Relaxed surfaces of ZrB (R-3m)

Miller indices refer to the conventional cell with roughly a = 3.2 Å, c = 19.0 Å. A slab's termination, or an adsorbate's site, needn't be the most stable one. Unless it was free, the lattice is the bulk crystal's, which may come from another functional.

A (0001) slab (4 B and 4 Zr atoms), relaxed in r2SCAN:
8
Lattice="3.1917 0 0 -1.5959 2.7641 0 0 0 24.7503" pbc="T T F"
Zr 0 0 7.544
B 1.596 0.921 9.235
B 0 1.843 9.229
Zr 0 0 10.946
Zr 0 1.843 13.805
B 0 0 15.522
B 1.596 0.921 15.515
Zr 0 1.843 17.206

A (0 1 -1 11) slab (16 B and 16 Zr atoms), relaxed in r2SCAN:
32
Lattice="3.1917 0 0 1.5959 11.9378 0 0 0 26.6859" pbc="T T F"
Zr 3.192 9.268 7.656
B 3.192 11.616 8.331
B 1.596 10.87 8.658
Zr 1.596 6.847 8.936
Zr 3.192 1.332 8.957
B 1.596 9.278 9.545
B 3.192 8.473 9.977
Zr 3.192 4.379 10.41
Zr 3.192 10.912 10.618
B 3.192 6.849 10.87
B 1.596 6.061 11.344
Zr 1.596 2.032 11.867
Zr 1.596 8.5 11.924
B 1.596 4.489 12.332
B 3.192 3.733 12.845
Zr 3.192 6.198 13.283
Zr 1.596 11.659 13.403
B 3.192 2.186 13.841
B 1.596 1.43 14.353
Zr 1.596 3.887 14.819
Zr 3.192 9.356 14.761
B 3.192 11.796 15.342
B 1.596 11.008 15.816
Zr 1.596 6.945 16.068
Zr 3.192 1.54 16.276
B 1.596 9.384 16.709
B 3.192 8.579 17.141
Zr 3.192 4.586 17.729
Zr 3.192 11.009 17.75
B 3.192 6.987 18.028
B 1.596 6.241 18.355
Zr 1.596 8.589 19.029

A (1 0 -1 10) slab (14 B and 14 Zr atoms), relaxed in r2SCAN:
28
Lattice="3.1917 0 0 0 11.1661 0 0 0 25.6479" pbc="T T F"
Zr 0 0.82 7.629
B 0 9.613 8.157
B 1.596 10.323 8.533
Zr 1.596 7.918 8.669
Zr 1.596 3.194 9.056
B 1.596 0.705 9.518
B 0 1.485 9.99
Zr 0 10.135 10.48
Zr 0 5.551 10.631
B 0 3.045 10.996
B 1.596 3.814 11.498
Zr 1.596 1.347 11.932
Zr 1.596 7.794 12.174
B 1.596 5.32 12.563
B 0 6.084 13.085
Zr 0 3.61 13.474
Zr 0 10.057 13.716
B 0 7.59 14.15
B 1.596 8.359 14.652
Zr 1.596 5.853 15.017
Zr 1.596 1.269 15.168
B 1.596 9.919 15.658
B 0 10.699 16.13
Zr 0 8.21 16.592
Zr 0 3.486 16.979
B 0 1.081 17.115
B 1.596 1.791 17.491
Zr 1.596 10.584 18.018
